Relaxed crystal structures

Tl2AgAsS4 (C2/c), relaxed in r2SCAN+rVV10:
{"group": "C2/c", "cell": {"a": 12.197, "b": 6.415, "c": 12.637, "beta": 123.26}, "sites": [["Tl", "8f", 0.1538, 0.1493, 0.1134], ["Ag", "4e", 0, 0.3363, 0.25], ["As", "4e", 0, 0.8341, 0.25], ["S", "8f", 0.0596, 0.3637, 0.6499], ["S", "8f", 0.1626, 0.033, 0.3845]]}

Tl2AgAsS4 (I-42m), relaxed in r2SCAN+rVV10:
{"group": "I-42m", "cell": {"a": 7.66, "c": 6.644}, "sites": [["Tl", "4c", 0, 0.5, 0], ["Ag", "2b", 0, 0, 0.5], ["As", "2a", 0, 0, 0], ["S", "8i", 0.1596, 0.1596, 0.2022]]}

K2AgVS4 (I-42m), relaxed in r2SCAN+rVV10:
{"group": "I-42m", "cell": {"a": 7.692, "c": 6.237}, "sites": [["K", "4c", 0, 0.5, 0], ["Ag", "2b", 0, 0, 0.5], ["V", "2a", 0, 0, 0], ["S", "8i", 0.1631, 0.1631, 0.2012]]}

AgPb2BS4 (I-42m), relaxed in r2SCAN+rVV10:
{"group": "I-42m", "cell": {"a": 7.02, "c": 6.671}, "sites": [["Pb", "4c", 0, 0.5, 0], ["Ag", "2b", 0, 0, 0.5], ["B", "2a", 0, 0, 0], ["S", "8i", 0.1562, 0.1562, 0.1794]]}

Ba2AgBS4 (Amm2), relaxed in r2SCAN+rVV10:
{"group": "Amm2", "cell": {"a": 4.54, "b": 10, "c": 8.752}, "sites": [["Ba", "4d", 0, 0.2775, 0.225], ["Ag", "2b", 0.5, 0, 0.1438], ["B", "2b", 0.5, 0, 0.5387], ["S", "2a", 0, 0, 0.0495], ["S", "2b", 0.5, 0, 0.7458], ["S", "4e", 0.5, 0.1629, 0.4453]]}

AgPb2BS4 (Amm2), relaxed in r2SCAN+rVV10:
{"group": "Amm2", "cell": {"a": 4.319, "b": 9.535, "c": 8.724}, "sites": [["Pb", "4d", 0, 0.2627, 0.21], ["Ag", "2b", 0.5, 0, 0.1758], ["B", "2b", 0.5, 0, 0.5338], ["S", "2a", 0, 0, 0.0528], ["S", "2b", 0.5, 0, 0.7393], ["S", "4e", 0.5, 0.1718, 0.4401]]}
